Relaxed surfaces of RbZn11 (I41/amd)

Miller indices refer to the conventional cell with roughly a = 10.9 Å, c = 7.0 Å. A slab's termination, or an adsorbate's site, needn't be the most stable one. Unless it was free, the lattice is the bulk crystal's, which may come from another functional.

A (210) slab (6 Rb and 66 Zn atoms), relaxed in RPBE with the first 44 atoms held:
72
Lattice="7.122 0 0 0 24.8132 0 0 0 23.1314" pbc="T T F"
Rb 5.472 2.447 6.642
Rb 5.211 14.854 6.642
Zn 2.971 9.567 6.977
Zn 0.59 21.974 6.977
Zn 0.842 7.719 7.442
Zn 0.378 10.336 7.401
Zn 2.719 20.125 7.442
Zn 3.183 22.742 7.401
Zn 2.384 12.253 7.558
Zn 1.177 24.66 7.558
Zn 5.901 6.086 7.656
Zn 3.356 6.955 7.71
Zn 5.456 8.692 7.711
Zn 4.782 18.492 7.656
Zn 0.205 19.361 7.71
Zn 5.227 21.099 7.711
Zn 1.772 2.468 7.769
Zn 1.789 14.875 7.769
Zn 1.349 5.101 7.86
Zn 4.937 11.296 7.892
Zn 2.212 17.507 7.86
Zn 5.746 23.702 7.892
Zn 3.561 0 8.969
Zn 0 12.407 8.969
Zn 4.025 4.735 9.181
Zn 6.658 17.142 9.181
Zn 1.317 1.028 9.982
Zn 6.658 5.153 10.015
Zn 4.878 7.25 10.02
Zn 2.244 13.435 9.982
Zn 4.025 17.559 10.015
Zn 5.805 19.657 10.02
Zn 1.78 3.722 10.209
Rb 2.671 9.925 10.209
Zn 6.232 9.925 10.209
Zn 1.78 16.129 10.209
Rb 0.89 22.332 10.209
Zn 4.451 22.332 10.209
Zn 5.805 0.194 10.399
Zn 4.025 2.291 10.403
Zn 2.244 6.416 10.437
Zn 4.878 12.601 10.399
Zn 6.658 14.698 10.403
Zn 1.317 18.823 10.437
Zn 6.534 2.711 10.694
Zn 4.149 15.118 10.696
Zn 7.027 7.407 11.432
Zn 3.657 19.814 11.436
Zn 0.439 12.127 12.043
Zn 3.118 24.533 12.052
Zn 0.505 0.356 12.586
Zn 2.49 2.26 12.573
Zn 1.073 5.118 12.563
Zn 4.764 8.528 12.56
Zn 3.053 12.761 12.586
Zn 1.071 14.663 12.575
Zn 2.488 17.526 12.561
Zn 5.919 20.936 12.559
Zn 2.157 7.686 12.808
Zn 5.166 11.196 12.764
Zn 1.406 20.093 12.811
Zn 5.516 23.602 12.764
Zn 5.071 1.513 12.865
Zn 0.136 9.575 12.876
Zn 5.61 13.921 12.865
Zn 3.427 21.98 12.878
Zn 0.14 2.856 13.367
Zn 2.661 10.287 13.415
Zn 3.42 15.263 13.367
Zn 0.901 22.695 13.415
Rb 4.566 5.132 13.875
Rb 6.116 17.541 13.87
